Relaxed crystal structures

Ca2ZrO4 (Pmc21), relaxed in r2SCAN:
{"group": "Pmc2_1", "cell": {"a": 3.25, "b": 11.57, "c": 9.782}, "sites": [["Ca", "2a", 0, 0.3893, 0.7618], ["Zr", "2a", 0, 0.8741, 0.4169], ["Zr", "2a", 0, 0.3717, 0.4294], ["O", "2a", 0, 0.9471, 0.2228], ["O", "2a", 0, 0.2045, 0.1076], ["O", "2a", 0, 0.5443, 0.4788], ["O", "2a", 0, 0.1948, 0.4176], ["Ca", "2b", 0.5, 0.1055, 0.253], ["Ca", "2b", 0.5, 0.6499, 0.5739], ["Ca", "2b", 0.5, 0.1436, 0.5879], ["O", "2b", 0.5, 0.5881, 0.797], ["O", "2b", 0.5, 0.2476, 0.8501], ["O", "2b", 0.5, 0.9743, 0.4653], ["O", "2b", 0.5, 0.3522, 0.5804]]}
